Relaxed structures: P212121 BaSiO3(001) on P63/mmc MoS2(0001)

2 cells of BaSiO3(001) on 6 of MoS2(0001), with [010] along [1-100]; the film is strained by +4.2% and −1.4% in the plane and −0.8% along its normal. The learned potential PET-MAD placed the film on the substrate, for up to three pairs of terminations. DFT then relaxed up to 6 Å on each side of the interface, with the rest of the substrate held and the rest of the film rigid, and the same atoms of each slab alone.

The strained slab of P212121 BaSiO3(001) alone (12 Ba, 36 O and 12 Si atoms), relaxed in r2SCAN+rVV10:
60
Lattice="0 5.4989 0 -9.5243 0 0 0 0 30.24" pbc="T T F"
O -5.373 2.625 6.952
O -0.611 2.625 6.952
Ba -7.839 1.089 7.289
Ba -3.077 1.089 7.289
O -5.368 5.307 7.776
O -0.606 5.307 7.776
Si -5.67 3.751 8.024
Si -0.908 3.751 8.024
O -7.322 3.711 8.413
O -2.559 3.711 8.413
O -4.942 3.367 9.499
O -0.18 3.367 9.499
Si -8.071 3.235 9.826
Si -3.309 3.235 9.826
O -7.78 1.66 10.004
O -3.018 1.66 10.004
Ba -5.47 0.413 10.664
Ba -0.708 0.413 10.664
O -7.73 4.225 11.034
O -2.968 4.225 11.034
O -5.33 1.501 13.035
O -0.568 1.501 13.035
Ba -7.655 3.158 13.387
Ba -2.893 3.158 13.387
O -5.334 4.408 13.951
O -0.572 4.408 13.951
Si -5.038 0.463 14.214
Si -0.276 0.463 14.214
O -8.174 0.565 14.607
O -3.412 0.565 14.607
O -5.792 0.921 15.633
O -1.03 0.921 15.633
Si -7.419 1.019 16.027
Si -2.657 1.019 16.027
O -7.718 2.571 16.295
O -2.956 2.571 16.295
Ba -5.274 3.823 16.855
Ba -0.512 3.823 16.855
O -7.708 5.476 17.203
O -2.946 5.476 17.203
O -5.341 2.764 19.204
O -0.579 2.764 19.204
Ba -7.849 1.059 19.583
Ba -3.087 1.059 19.583
O -5.396 5.32 20.242
O -0.634 5.32 20.242
Si -5.685 3.744 20.416
Si -0.923 3.744 20.416
O -7.319 3.61 20.739
O -2.557 3.61 20.739
O -4.936 3.266 21.829
O -0.174 3.266 21.829
Si -8.048 3.235 22.221
Si -3.285 3.235 22.221
O -7.744 1.683 22.483
O -2.982 1.683 22.483
Ba -5.466 0.384 22.968
Ba -0.704 0.384 22.968
O -7.75 4.373 23.278
O -2.988 4.373 23.278
